Relaxed surfaces of InSb (F-43m)

Miller indices refer to the conventional cell with roughly a = 6.5 Å. A slab's termination, or an adsorbate's site, needn't be the most stable one. Unless it was free, the lattice is the bulk crystal's, which may come from another functional.

A (110) slab (4 In and 4 Sb atoms), relaxed in r2SCAN+rVV10:
8
Lattice="4.6112 0 0 0 6.5212 0 0 0 21.2568" pbc="T T F"
Sb 2.306 1.663 6.844
In 0 0.324 7.75
In 2.306 3.075 9.306
Sb 0 4.719 9.576
Sb 2.306 1.458 11.681
In 0 6.336 11.951
In 2.306 3.584 13.507
Sb 0 4.924 14.413

A (110) slab (8 In and 8 Sb atoms), relaxed in r2SCAN+rVV10 with the first 8 atoms held:
16
Lattice="4.6112 6.5212 0 -4.6112 6.5212 0 0 0 21.2568" pbc="T T F"
Sb -2.306 8.184 5.594
Sb 2.306 8.184 5.594
In 0 0.324 6.5
In 0 6.845 6.5
In -2.306 9.596 8.056
In 2.306 9.596 8.056
Sb 0 4.719 8.326
Sb 0 11.24 8.326
Sb -2.304 7.978 10.431
Sb 2.306 7.971 10.431
In -0.002 6.329 10.702
In 0.004 12.851 10.701
In -2.303 3.572 12.26
In 2.308 3.585 12.256
Sb 0.001 4.917 13.166
Sb 0.004 11.438 13.166

A (110) slab with S added as an adsorbate (8 In, 1 S and 8 Sb atoms), relaxed in r2SCAN+rVV10 with the first 8 atoms held:
17
Lattice="4.6112 6.5212 0 -4.6112 6.5212 0 0 0 21.2568" pbc="T T F"
Sb -2.306 8.184 5.594
Sb 2.306 8.184 5.594
In 0 0.324 6.5
In 0 6.845 6.5
In -2.306 9.596 8.056
In 2.306 9.596 8.056
Sb 0 4.719 8.326
Sb 0 11.24 8.326
Sb -2.362 7.99 10.4
Sb 2.363 7.993 10.398
In 0.002 6.461 10.594
In -0.001 12.778 10.729
In -2.255 9.804 12.549
In 2.255 9.81 12.543
S 0.043 6.093 13.06
Sb -0.001 11.411 13.214
Sb 0.001 3.852 14.053
